Relaxed point defects in InNb3O9 (P21)

Each is one defect in a periodic cell, named by the atoms that it adds and removes. Nearby atoms may have rearranged, and its site needn't be the most stable one. Unless it was free, the lattice is the bulk crystal's, which may come from another functional.

O in place of one Nb atom (In8Nb23O73, charge -5), loosely relaxed in r2SCAN:
104
Lattice="-0.1992 7.496 8.2629 0.1992 7.496 -8.2629 -10.1899 7.496 0.0517" pbc="T T T"
O -3.217 9.676 -7.291
O -0.554 8.727 -6.445
O -5.675 13.408 -6.439
Nb -2.288 9.276 -5.766
Nb -7.426 12.876 -5.721
O -8.02 14.739 -5.673
O -6.496 11.028 -5.335
O -1.491 11.094 -5.332
In -9.903 14.872 -4.616
O -3.722 9.596 -4.376
O -3.688 12.603 -4.377
O -8.771 12.397 -4.317
O -8.743 16.939 -4.332
O -1.126 5.89 -3.879
O -6.318 8.667 -3.875
O -1.158 8.83 -3.867
O -6.268 13.203 -3.853
O -6.278 16.017 -3.932
In -0.046 3.497 -3.618
In 0.009 10.902 -3.583
In -5.074 11.167 -3.483
O -3.391 7.315 -2.917
O -8.488 14.689 -2.897
O -3.35 14.812 -2.848
O -2.088 10.993 -2.67
O -7.037 10.982 -2.585
Nb -2.529 5.507 -2.471
Nb -7.76 8.897 -2.534
Nb -2.64 9.089 -2.497
Nb -7.72 12.913 -2.466
Nb -7.594 16.58 -2.467
Nb -2.314 12.978 -2.384
O -0.196 12.444 -2.114
O -4.301 4.904 -1.801
O -4.373 9.664 -1.797
O -4.149 12.394 -1.765
O -9.351 17.21 -1.755
O -9.399 9.796 -1.744
O -9.429 12.377 -1.712
O -1.636 5.936 -0.95
O -1.663 8.735 -0.966
O -6.667 13.353 -1.012
O -6.826 8.559 -0.924
O -6.771 16.035 -0.868
O -1.777 13.631 -0.743
O -4.524 7.217 -0.27
Nb -9.965 20.56 -0.263
O -9.605 7.406 -0.174
O -4.422 14.741 -0.162
O -9.577 14.854 -0.162
Nb -5.123 8.946 -0.051
Nb -5.296 5.24 -0.03
Nb -0.017 9.346 0.027
Nb -10.154 9.37 0.041
Nb -5.057 16.444 -0.001
Nb -5.12 12.704 0.084
Nb -9.989 13.057 0.113
O -5.713 10.957 0.187
O -0.55 11.104 0.176
O -0.574 3.622 0.275
O -5.696 18.454 0.267
O -3.463 9.659 0.934
O -3.49 4.978 0.987
O -3.362 12.384 0.997
O -8.424 12.517 1.022
O -8.472 17.121 1.017
O -8.466 9.646 1.051
O -8.612 19.873 1.088
O -5.86 13.358 1.725
O -0.785 6.044 1.775
O -5.826 8.554 1.785
O -0.818 8.723 1.785
O -0.667 13.536 1.795
O -5.816 16.041 1.862
Nb -2.315 12.892 2.435
Nb -2.477 5.352 2.472
Nb -2.596 9.302 2.518
O -3.185 7.388 2.578
Nb -7.44 9.28 2.572
O -8.272 14.802 2.645
O -3.07 14.837 2.577
Nb -7.486 16.812 2.566
Nb -7.661 12.947 2.831
O -6.719 11.008 2.939
O -1.643 11.079 2.885
In -4.986 14.727 3.572
In -10.226 14.92 3.591
In -5.002 7.101 3.693
O -9.13 12.287 3.73
O -3.919 9.732 3.93
O -3.8 12.63 3.858
O -8.976 17.095 3.863
O -1.512 6.054 4.242
O -6.393 13.315 4.276
O -1.408 8.896 4.372
In -5.32 11.353 4.65
O -8.958 14.916 5.312
O -7.019 10.749 5.671
O -2.136 11.096 5.674
Nb -2.856 9.087 5.779
O -4.519 9.688 6.551
O -8.404 12.793 6.921
O -1.849 8.808 7.297
O -7.17 13.157 7.439

O in place of one Nb atom (In8Nb23O73, charge -7), loosely relaxed in r2SCAN:
104
Lattice="-0.1992 7.496 8.2629 0.1992 7.496 -8.2629 -10.1899 7.496 0.0517" pbc="T T T"
O -3.318 9.714 -7.227
O -0.806 8.479 -6.654
Nb -2.318 9.313 -5.797
Nb -7.398 12.874 -5.67
O -8.044 14.719 -5.555
O -1.51 11.035 -5.354
O -6.559 11.049 -5.324
O -9.456 16.81 -4.838
In -10.073 14.791 -4.631
O -3.792 9.564 -4.371
O -8.788 12.431 -4.333
O -3.671 12.514 -4.348
O -1.198 5.79 -3.891
O -1.433 8.616 -3.889
O -6.342 8.865 -3.859
O -6.286 13.222 -3.793
In -0.077 3.555 -3.619
In -5.183 11.063 -3.548
In -9.811 18.317 -3.408
O -8.729 14.69 -2.94
O -3.313 14.759 -2.862
O -3.484 7.252 -2.845
O -1.836 11.012 -2.629
Nb -2.629 5.484 -2.455
Nb -7.741 9.221 -2.465
O -7.101 11.089 -2.537
Nb -2.489 12.905 -2.519
Nb -7.796 13.195 -2.482
Nb -2.646 9.094 -2.443
O -4.34 9.753 -1.836
O -4.253 12.414 -1.814
O -9.627 17.063 -1.762
O -9.463 9.695 -1.698
O -9.405 12.276 -1.738
O -9.281 19.819 -1.684
O -4.165 4.929 -1.517
O -1.591 5.895 -0.977
O -6.773 8.759 -0.982
O -1.613 13.382 -0.966
O -1.77 8.637 -0.877
O -6.78 13.477 -0.929
O -6.847 16.249 -0.884
O -6.865 6.204 -0.714
O -4.485 14.799 -0.251
O -9.537 14.684 -0.188
O -9.535 7.212 -0.128
O -4.506 7.338 -0.136
Nb -10.064 16.456 -0.12
Nb -5.292 16.532 -0.134
Nb -5.245 5.344 0.047
Nb -5.135 12.886 -0.016
O -5.66 11.109 0.134
Nb -10.147 12.691 0.052
Nb -0.036 12.721 0.079
Nb -9.986 8.988 0.15
Nb -5.151 9.068 0.152
O -0.631 10.996 0.212
O -0.613 3.498 0.265
O -5.737 18.586 0.329
O -3.459 5.021 1.033
O -3.434 9.705 1.015
O -3.401 12.432 0.97
O -8.579 17.198 1.008
O -8.49 19.87 1.046
O -8.476 12.446 1.057
O -8.543 9.579 1.167
O -6.064 8.744 1.699
O -0.713 5.916 1.785
O -0.744 8.561 1.847
O -0.792 13.384 1.816
O -5.816 13.498 1.776
O -5.909 16.121 1.84
O -5.832 5.975 1.922
Nb -2.395 5.342 2.479
Nb -2.409 9.258 2.484
Nb -7.602 16.771 2.514
O -3.076 7.287 2.6
Nb -2.608 12.846 2.582
Nb -7.464 12.854 2.607
O -3.218 14.741 2.622
O -8.254 14.849 2.589
O -6.646 11.113 2.827
O -1.642 11.052 2.892
Nb -7.694 9.233 3.064
In -4.902 7.064 3.659
In -10.097 14.838 3.671
In -5.062 15.004 3.655
O -3.783 9.564 3.898
O -9.025 17.13 3.914
O -3.904 12.37 3.975
O -8.904 12.534 3.989
O -6.196 8.513 4.215
O -6.524 13.614 4.315
O -1.362 5.897 4.359
O -1.341 8.799 4.406
O -7.881 10.125 4.687
In -5.501 10.586 4.672
O -8.729 14.886 5.388
O -2.123 11.051 5.709
Nb -2.773 9.061 5.805
Nb -7.798 13.121 5.9
O -6.644 11.688 5.984
O -4.515 9.727 6.452
O -1.83 8.682 7.293

O in place of one Nb atom (In8Nb23O73, charge +2, atomic moments summing to 0.9 μB), loosely relaxed in r2SCAN:
104
Lattice="-0.1992 7.496 8.2629 0.1992 7.496 -8.2629 -10.1899 7.496 0.0517" pbc="T T T"
O -3.364 9.722 -7.237
O -0.605 8.652 -6.467
Nb -2.257 9.376 -5.797
Nb -7.398 13.01 -5.742
O -8.052 14.841 -5.626
O -6.503 11.118 -5.397
O -1.486 11.103 -5.337
In -9.969 14.89 -4.614
O -8.747 12.471 -4.383
O -3.683 12.554 -4.363
O -3.721 9.582 -4.332
O -8.779 17.03 -4.303
O -1.125 5.865 -3.879
O -1.213 8.836 -3.867
O -6.339 8.855 -3.857
O -6.268 13.37 -3.916
In -0.05 3.596 -3.677
In -5.139 11.096 -3.662
In -0.132 10.788 -3.604
O -8.555 14.706 -2.877
O -3.418 14.844 -2.872
O -3.332 7.334 -2.836
O -7.036 11.034 -2.6
O -1.998 11.086 -2.566
Nb -7.808 8.945 -2.515
Nb -7.683 12.848 -2.487
Nb -2.603 13.103 -2.491
Nb -2.487 5.599 -2.435
Nb -2.641 9.204 -2.414
Nb -7.748 16.368 -2.402
O -9.47 19.764 -1.978
O -4.264 4.885 -1.782
O -4.308 12.301 -1.827
O -9.397 17.181 -1.765
O -4.389 9.637 -1.723
O -9.434 9.816 -1.726
O -9.381 12.403 -1.683
O -6.716 13.357 -0.986
O -1.579 13.454 -1.01
O -6.903 19.041 -1.029
O -1.605 5.936 -0.888
O -6.859 8.525 -0.925
O -1.682 8.732 -0.919
O -6.796 16.034 -0.845
O -4.595 7.175 -0.293
O -9.558 7.339 -0.23
O -4.384 14.652 -0.232
Nb -5.119 12.629 -0.057
O -9.53 14.817 -0.122
Nb -5.216 8.999 0.007
Nb -10.108 9.085 -0.018
Nb -5.038 16.311 0.004
O -5.942 18.557 -0.023
Nb -4.849 5.33 0.091
O -0.523 11.13 0.116
Nb -10.142 16.523 0.078
O -5.803 10.919 0.233
Nb -10.071 12.741 0.188
Nb -0.033 12.888 0.156
O -0.62 3.572 0.273
O -8.423 20.053 0.897
O -3.319 4.854 0.986
O -3.528 9.582 0.961
O -3.428 12.383 0.978
O -8.522 17.231 1.001
O -8.524 9.683 1.062
O -8.553 12.403 1.293
O -5.873 13.436 1.608
O -5.849 5.878 1.689
O -0.838 8.711 1.784
O -0.743 13.49 1.827
O -5.873 16.093 1.835
O -0.739 6.046 1.861
O -5.895 8.566 1.866
Nb -2.559 9.421 2.524
Nb -2.57 12.971 2.525
Nb -7.537 16.912 2.529
Nb -2.442 5.526 2.611
O -3.192 7.343 2.611
Nb -7.532 9.414 2.59
O -8.245 14.859 2.647
O -3.141 14.861 2.609
Nb -7.359 13.14 2.674
O -1.684 11.126 2.856
O -6.766 11.123 3.051
In -10.215 15 3.557
In -5.061 7.403 3.728
In -4.97 15.04 3.793
O -3.957 9.682 3.924
O -3.797 12.546 3.914
O -9.019 17.156 3.857
O -8.992 12.441 4.2
O -1.478 8.849 4.341
O -6.279 13.423 4.278
O -1.421 5.912 4.365
O -6.548 8.79 4.46
In -5.331 11.304 4.7
O -8.999 14.987 5.29
O -8.698 12.771 5.526
O -2.115 11.099 5.682
Nb -2.802 9.225 5.81
O -6.976 10.862 5.995
O -4.515 9.639 6.584
O -1.896 8.741 7.341

O in place of one Nb atom (In8Nb23O73, charge +4, atomic moments summing to 0.9 μB), loosely relaxed in r2SCAN:
104
Lattice="-0.1992 7.496 8.2629 0.1992 7.496 -8.2629 -10.1899 7.496 0.0517" pbc="T T T"
O -3.391 9.746 -7.248
O -0.625 8.659 -6.47
Nb -2.296 9.398 -5.793
Nb -7.413 12.978 -5.737
O -8.063 14.808 -5.603
O -6.495 11.075 -5.387
O -1.484 11.105 -5.331
In -10.013 14.895 -4.647
O -8.736 12.377 -4.376
O -3.675 12.579 -4.367
O -3.745 9.579 -4.34
O -8.787 17.014 -4.287
O -1.133 5.877 -3.875
O -6.362 8.743 -3.862
O -1.233 8.847 -3.871
O -6.273 13.32 -3.913
O -6.369 16.255 -3.784
In -0.056 3.51 -3.667
In -5.115 11.129 -3.674
In -0.125 10.799 -3.583
O -8.599 14.63 -2.876
O -3.411 14.846 -2.865
O -3.334 7.33 -2.819
O -7.021 10.931 -2.566
O -1.995 11.095 -2.567
Nb -7.723 8.939 -2.468
Nb -7.699 12.781 -2.494
Nb -2.574 13.095 -2.488
Nb -2.464 5.585 -2.443
Nb -2.643 9.188 -2.415
Nb -7.805 16.277 -2.434
O -9.443 19.898 -1.983
O -4.328 4.944 -1.757
O -9.398 9.717 -1.751
O -4.304 12.317 -1.829
O -9.388 17.211 -1.773
O -4.395 9.67 -1.727
O -9.376 12.323 -1.69
O -6.969 19.076 -1.075
O -6.727 13.352 -1.017
O -1.582 13.468 -0.991
O -1.587 5.928 -0.897
O -6.78 8.42 -0.948
O -1.681 8.741 -0.921
O -6.79 16.098 -0.879
O -4.369 14.663 -0.265
O -9.543 7.324 -0.194
O -4.384 7.295 -0.197
O -9.515 14.825 -0.156
O -6.057 18.671 -0.155
Nb -5.096 12.694 -0.08
Nb -10.124 9.058 0.025
Nb -5.188 9.138 0.04
Nb -5.033 16.317 -0.029
Nb -4.752 5.527 0.104
O -0.51 11.131 0.086
Nb -10.147 16.523 0.078
O -5.831 10.959 0.233
Nb -10.063 12.737 0.193
Nb -0.045 12.894 0.176
O -0.591 3.562 0.264
O -8.432 20.023 0.905
O -3.283 4.868 0.995
O -3.516 9.648 0.959
O -3.431 12.392 0.964
O -8.523 17.225 1.021
O -8.506 9.66 1.055
O -8.532 12.384 1.28
O -5.843 13.46 1.606
O -5.874 5.873 1.65
O -0.84 8.72 1.781
O -5.881 16.095 1.784
O -0.714 6.047 1.857
O -5.887 8.576 1.869
O -0.747 13.489 1.852
Nb -2.564 9.42 2.537
Nb -2.578 12.965 2.526
Nb -7.522 16.865 2.526
Nb -2.424 5.532 2.617
O -3.177 7.357 2.619
Nb -7.532 9.386 2.592
Nb -7.335 13.12 2.646
O -8.231 14.826 2.642
O -3.141 14.862 2.602
O -1.69 11.125 2.868
O -6.783 11.101 3.09
In -10.214 15.015 3.526
In -5.056 7.385 3.744
In -4.95 14.98 3.806
O -3.974 9.672 3.922
O -3.803 12.552 3.925
O -9.012 17.031 3.909
O -8.989 12.52 4.212
O -1.477 8.878 4.349
O -6.282 13.376 4.283
O -1.402 5.921 4.372
In -5.316 11.282 4.714
O -9.099 14.881 5.353
O -8.74 12.985 5.494
O -2.141 11.095 5.69
Nb -2.815 9.207 5.815
O -7.103 10.922 5.995
O -4.544 9.693 6.558
O -1.895 8.743 7.343

O in place of one Nb atom (In8Nb23O73, charge -2, atomic moments summing to 0.9 μB), loosely relaxed in r2SCAN:
104
Lattice="-0.1992 7.496 8.2629 0.1992 7.496 -8.2629 -10.1899 7.496 0.0517" pbc="T T T"
O -3.287 9.639 -7.277
O -0.597 8.64 -6.465
Nb -2.257 9.347 -5.79
Nb -7.417 12.968 -5.693
O -8.078 14.787 -5.69
O -6.52 11.066 -5.365
O -1.503 11.094 -5.367
In -9.933 14.895 -4.561
O -3.725 9.596 -4.358
O -3.703 12.558 -4.384
O -8.79 16.999 -4.35
O -8.789 12.473 -4.337
O -1.158 5.866 -3.85
O -6.337 8.824 -3.861
O -1.209 8.824 -3.895
O -6.273 13.278 -3.896
O -6.356 16.088 -3.946
In -0.053 3.589 -3.611
In -0.005 10.998 -3.641
In -5.182 11.101 -3.573
O -3.364 7.342 -2.878
O -8.53 14.726 -2.889
O -3.422 14.837 -2.902
O -7.105 11.047 -2.594
O -1.89 11.086 -2.607
Nb -7.808 8.965 -2.522
Nb -2.601 9.223 -2.483
Nb -7.728 12.964 -2.466
Nb -2.641 13.085 -2.487
Nb -7.65 16.609 -2.466
Nb -2.562 5.61 -2.433
O -4.331 4.889 -1.8
O -4.352 9.66 -1.787
O -4.273 12.307 -1.831
O -9.423 17.215 -1.788
O -9.471 9.771 -1.737
O -9.431 12.367 -1.714
O -9.075 19.948 -1.59
O -1.7 8.704 -0.962
O -6.684 13.366 -1.006
O -1.538 13.413 -1.039
O -1.642 5.913 -0.908
O -6.836 8.595 -0.949
O -6.8 16.024 -0.889
O -4.555 7.183 -0.281
O -4.407 14.681 -0.213
O -9.583 14.793 -0.184
O -9.569 7.314 -0.142
Nb -5.133 5.143 0.035
Nb -5.128 8.909 -0.043
Nb -10.117 9.063 0.003
Nb -5.091 16.35 0.004
Nb -10.142 16.513 0.018
O -0.605 11.083 0.124
Nb -5.192 12.667 0.109
O -5.741 10.921 0.219
Nb -10.069 12.724 0.162
Nb -0.025 12.823 0.152
O -5.773 18.448 0.19
O -0.618 3.543 0.286
O -3.457 4.876 0.966
O -3.482 9.606 0.962
O -8.526 9.669 1.036
O -3.369 12.405 0.972
O -8.521 17.159 0.972
O -8.461 12.493 1.079
O -8.533 19.825 1.083
O -5.893 5.911 1.73
O -5.926 13.353 1.68
O -0.782 6.012 1.809
O -5.87 8.554 1.8
O -0.82 8.679 1.759
O -0.735 13.491 1.847
O -5.883 16.056 1.844
Nb -2.498 5.442 2.499
Nb -2.523 9.377 2.513
Nb -2.531 12.943 2.527
Nb -7.572 16.877 2.538
O -3.168 7.325 2.587
Nb -7.492 9.36 2.557
O -3.144 14.834 2.609
O -8.284 14.857 2.654
O -1.66 11.101 2.884
Nb -7.63 13.029 2.86
O -6.739 11.063 2.957
In -5.045 7.276 3.638
In -10.239 14.859 3.63
In -5.013 14.983 3.692
O -9.096 12.391 3.826
O -3.94 9.67 3.905
O -3.81 12.526 3.906
O -9.025 17.153 3.858
O -6.31 13.408 4.24
O -1.433 5.849 4.338
O -1.452 8.812 4.348
In -5.346 11.286 4.663
O -8.938 14.94 5.31
O -7.043 10.767 5.699
O -2.151 11.085 5.688
Nb -2.824 9.204 5.789
O -7.977 12.859 6.404
O -4.525 9.64 6.555
O -1.892 8.71 7.307
O -7.317 13.359 7.438

O in place of one Nb atom (In8Nb23O73, charge -4, atomic moments summing to 0.9 μB), loosely relaxed in r2SCAN:
104
Lattice="-0.1992 7.496 8.2629 0.1992 7.496 -8.2629 -10.1899 7.496 0.0517" pbc="T T T"
O -3.255 9.692 -7.279
O -0.57 8.718 -6.461
O -5.662 13.389 -6.446
Nb -2.3 9.263 -5.768
Nb -7.441 12.869 -5.754
O -8.025 14.726 -5.684
O -6.508 11.024 -5.356
O -1.488 11.087 -5.331
In -9.909 14.882 -4.623
O -3.719 9.602 -4.369
O -8.773 12.39 -4.351
O -3.684 12.601 -4.381
O -8.748 16.935 -4.334
O -1.121 5.891 -3.892
O -6.313 8.676 -3.876
O -1.167 8.833 -3.873
O -6.274 13.197 -3.879
O -6.286 16.02 -3.93
In -0.042 3.487 -3.625
In 0.007 10.903 -3.55
In -5.085 11.159 -3.5
O -3.385 7.31 -2.913
O -8.495 14.689 -2.906
O -3.346 14.804 -2.846
O -2.058 11.006 -2.659
O -7.045 10.983 -2.599
Nb -2.506 5.505 -2.477
Nb -7.753 8.909 -2.531
Nb -2.644 9.085 -2.496
Nb -7.718 12.918 -2.487
Nb -7.602 16.579 -2.469
Nb -2.345 12.973 -2.362
O -0.149 12.485 -2.054
O -4.268 4.887 -1.787
O -4.37 9.669 -1.793
O -4.154 12.382 -1.769
O -9.357 17.231 -1.754
O -9.402 9.798 -1.742
O -9.424 12.382 -1.715
O -1.66 8.734 -0.97
O -6.669 13.35 -1.029
O -1.63 5.937 -0.944
O -6.829 8.553 -0.928
O -6.779 16.034 -0.868
O -1.83 13.622 -0.705
O -4.53 7.215 -0.281
O -9.603 7.397 -0.205
O -4.429 14.725 -0.174
O -9.564 14.861 -0.166
Nb -10.048 20.6 -0.209
Nb -5.144 5.203 0.04
Nb -5.123 8.944 -0.045
Nb -10.169 9.407 0.041
Nb -0.032 9.358 0.038
Nb -5.061 16.412 -0.004
Nb -5.15 12.687 0.096
Nb -9.973 13.079 0.101
O -5.743 10.944 0.187
O -0.581 11.099 0.2
O -5.749 18.487 0.221
O -0.589 3.633 0.275
O -3.47 9.649 0.938
O -3.446 4.957 0.978
O -3.392 12.368 1.009
O -8.432 12.513 1.033
O -8.48 17.125 1.015
O -8.581 19.886 1
O -8.48 9.633 1.05
O -5.876 13.355 1.722
O -0.768 6.05 1.792
O -5.832 8.543 1.787
O -0.823 8.72 1.786
O -0.684 13.523 1.778
O -5.824 16.037 1.852
Nb -2.34 12.874 2.442
Nb -2.43 5.351 2.521
Nb -2.599 9.29 2.523
O -3.18 7.371 2.583
Nb -7.446 9.28 2.573
O -3.086 14.834 2.577
Nb -7.494 16.803 2.559
O -8.269 14.794 2.654
Nb -7.672 12.935 2.845
O -6.724 11.004 2.945
O -1.654 11.073 2.888
In -4.996 14.729 3.588
In -10.214 14.927 3.608
In -5.007 7.101 3.691
O -9.138 12.287 3.761
O -3.92 9.721 3.937
O -3.802 12.624 3.865
O -8.985 17.079 3.862
O -1.499 6.029 4.26
O -6.392 13.305 4.279
O -1.412 8.883 4.372
In -5.322 11.344 4.666
O -8.939 14.908 5.327
O -7.035 10.756 5.68
O -2.126 11.09 5.672
Nb -2.857 9.085 5.782
O -4.522 9.68 6.557
O -8.232 12.924 6.841
O -1.853 8.803 7.303
O -7.094 13.296 7.362

O in place of one Nb atom (In8Nb23O73, charge -6, atomic moments summing to 0.9 μB), loosely relaxed in r2SCAN:
104
Lattice="-0.1992 7.496 8.2629 0.1992 7.496 -8.2629 -10.1899 7.496 0.0517" pbc="T T T"
O -3.293 9.698 -7.231
O -0.745 8.5 -6.584
Nb -2.322 9.309 -5.785
Nb -7.384 12.879 -5.672
O -8.023 14.754 -5.544
O -1.491 11.035 -5.298
O -6.555 11.067 -5.331
O -9.423 16.885 -4.867
In -10.058 14.804 -4.61
O -3.785 9.559 -4.368
O -8.784 12.454 -4.34
O -3.688 12.529 -4.343
O -1.212 5.801 -3.876
O -1.393 8.649 -3.866
O -6.331 8.86 -3.868
O -6.287 13.281 -3.795
In -0.051 3.555 -3.604
In -5.177 11.064 -3.55
O -8 17.546 -3.575
In -10.05 18.423 -3.457
O -3.475 7.255 -2.855
O -8.732 14.697 -2.927
O -3.326 14.769 -2.854
O -1.916 11.023 -2.595
Nb -2.633 5.488 -2.45
Nb -7.719 9.19 -2.462
O -7.095 11.081 -2.547
Nb -2.546 12.94 -2.485
Nb -7.797 13.199 -2.483
Nb -2.651 9.08 -2.424
O -4.349 9.741 -1.82
O -4.295 12.405 -1.806
O -9.727 17.111 -1.787
O -9.442 9.683 -1.691
O -9.416 12.277 -1.739
O -9.326 19.838 -1.698
O -4.252 4.919 -1.623
O -1.629 5.868 -0.951
O -6.756 8.721 -0.972
O -1.789 8.622 -0.854
O -1.629 13.385 -0.943
O -6.797 13.464 -0.914
O -6.845 16.238 -0.897
O -6.78 6.091 -0.808
O -9.555 14.681 -0.205
O -4.494 14.785 -0.247
Nb -5.29 16.531 -0.158
O -9.526 7.218 -0.115
O -4.467 7.333 -0.132
Nb -10.063 16.468 -0.144
Nb -5.158 12.882 0.001
Nb -5.171 5.349 0.08
Nb -9.97 8.991 0.15
Nb -5.126 9.064 0.14
Nb -10.151 12.698 0.055
Nb -0.028 12.717 0.058
O -0.626 10.998 0.241
O -5.657 11.095 0.171
O -0.588 3.492 0.282
O -5.704 18.593 0.287
O -3.401 4.979 1.014
O -3.417 9.698 1.023
O -3.402 12.436 0.975
O -8.57 17.198 0.995
O -8.477 19.906 1.037
O -8.486 9.572 1.142
O -8.469 12.437 1.053
O -6.015 8.726 1.719
O -0.714 5.902 1.809
O -0.782 13.391 1.821
O -5.822 13.492 1.798
O -5.905 16.136 1.83
O -5.819 5.994 1.917
O -0.718 8.541 1.854
Nb -2.408 5.358 2.509
Nb -2.363 9.262 2.475
Nb -7.603 16.775 2.507
O -3.074 7.278 2.615
Nb -7.489 12.865 2.606
Nb -2.568 12.858 2.556
O -3.201 14.748 2.627
O -8.238 14.845 2.593
O -6.682 11.1 2.905
O -1.625 11.05 2.907
Nb -7.657 9.247 3.002
In -5.067 14.992 3.639
In -4.93 7.164 3.674
In -10.088 14.804 3.691
O -3.748 9.518 3.895
O -9.007 17.13 3.92
O -3.894 12.363 3.956
O -8.941 12.554 3.962
O -6.226 8.655 4.245
O -6.508 13.579 4.329
O -1.356 5.842 4.397
O -1.319 8.772 4.419
In -5.301 10.735 4.625
O -8.704 14.86 5.392
O -2.118 11.045 5.71
Nb -2.734 9.067 5.824
O -6.817 11.477 5.793
Nb -7.804 13.039 5.854
O -4.48 9.724 6.446
O -1.817 8.674 7.329

O in place of one In atom (In7Nb24O73, charge +1), loosely relaxed in r2SCAN:
104
Lattice="-0.1992 7.496 8.2629 0.1992 7.496 -8.2629 -10.1899 7.496 0.0517" pbc="T T T"
O -3.24 9.73 -7.346
O -0.658 8.626 -6.61
O -5.685 13.428 -6.344
Nb -2.248 9.346 -5.882
Nb -7.555 12.993 -5.642
O -7.954 14.844 -5.637
O -1.451 11.031 -5.346
O -6.58 11.078 -5.346
O -3.656 12.504 -4.354
O -3.61 9.552 -4.326
O -8.784 12.417 -4.269
O -8.834 17.274 -4.272
O -0.367 7.317 -3.958
O -6.245 8.804 -3.862
O -1.07 6.172 -3.828
O -1.085 8.422 -3.847
O -6.301 13.323 -3.84
In -5.177 11.166 -3.701
In 0.011 3.43 -3.553
In -0.046 11.292 -3.648
O -3.466 7.331 -2.865
O -3.429 14.846 -2.91
O -8.34 14.869 -2.768
O -1.921 10.987 -2.627
Nb -7.599 9.198 -2.459
O -7.003 11.062 -2.541
Nb -7.777 13.103 -2.456
Nb -2.663 13.113 -2.504
Nb -2.857 5.526 -2.377
Nb -2.804 9.245 -2.391
Nb -7.715 16.75 -2.416
O -9.391 9.689 -1.788
O -4.311 12.34 -1.803
O -9.462 12.358 -1.796
O -9.352 19.825 -1.799
O -4.408 4.841 -1.681
O -9.459 17.159 -1.721
O -4.395 9.719 -1.647
O -1.682 5.899 -0.993
O -1.707 8.637 -0.999
O -1.618 13.354 -1.023
O -6.751 5.925 -0.902
O -6.784 8.663 -0.884
O -6.766 13.395 -0.912
O -6.795 16.205 -0.883
O -9.562 14.71 -0.197
O -4.439 14.742 -0.229
O -4.484 7.236 -0.128
Nb -0.095 5.191 0.012
Nb -10.113 8.917 0
Nb -5.184 12.71 0.008
Nb -10.186 16.402 0.014
Nb -5.068 16.44 -0.021
Nb -10.186 20.142 0.027
O -0.655 3.479 0.161
Nb -5.258 5.225 0.231
Nb -5.134 8.912 0.195
O -0.641 10.96 0.202
O -5.718 10.998 0.271
O -5.762 18.477 0.309
O -3.389 12.421 0.928
O -3.428 4.935 0.995
O -8.563 9.661 1.01
O -3.432 9.656 1.009
O -8.517 12.412 0.967
O -8.565 17.122 0.996
O -8.487 19.894 1.01
O -0.784 13.385 1.668
O -0.763 5.912 1.776
O -0.783 8.576 1.816
O -5.801 13.431 1.812
O -5.818 16.099 1.834
O -5.902 8.634 1.923
Nb -2.45 12.944 2.387
Nb -2.513 5.489 2.502
Nb -2.421 9.378 2.519
Nb -7.571 12.912 2.476
Nb -7.533 16.838 2.489
O -3.159 7.337 2.63
Nb -7.758 9.288 2.636
O -8.174 14.816 2.607
O -3.097 14.835 2.626
O -6.799 11.067 2.881
O -1.632 11.134 2.954
In -5.037 14.854 3.62
In -5.116 7.389 3.653
In -10.079 14.868 3.685
O -3.906 9.62 3.885
O -8.942 12.633 3.903
O -3.756 12.559 3.949
O -8.961 17.016 3.905
O -1.369 5.843 4.373
O -6.535 8.837 4.423
O -1.391 8.821 4.375
O -6.401 13.312 4.4
In -5.373 11.091 4.516
O -8.648 14.831 5.4
O -7.19 11.104 5.699
O -2.146 11.139 5.655
Nb -2.816 9.23 5.77
Nb -7.851 13.106 5.784
O -4.54 9.708 6.49
O -1.867 8.661 7.234
O -9.731 14.709 8.031
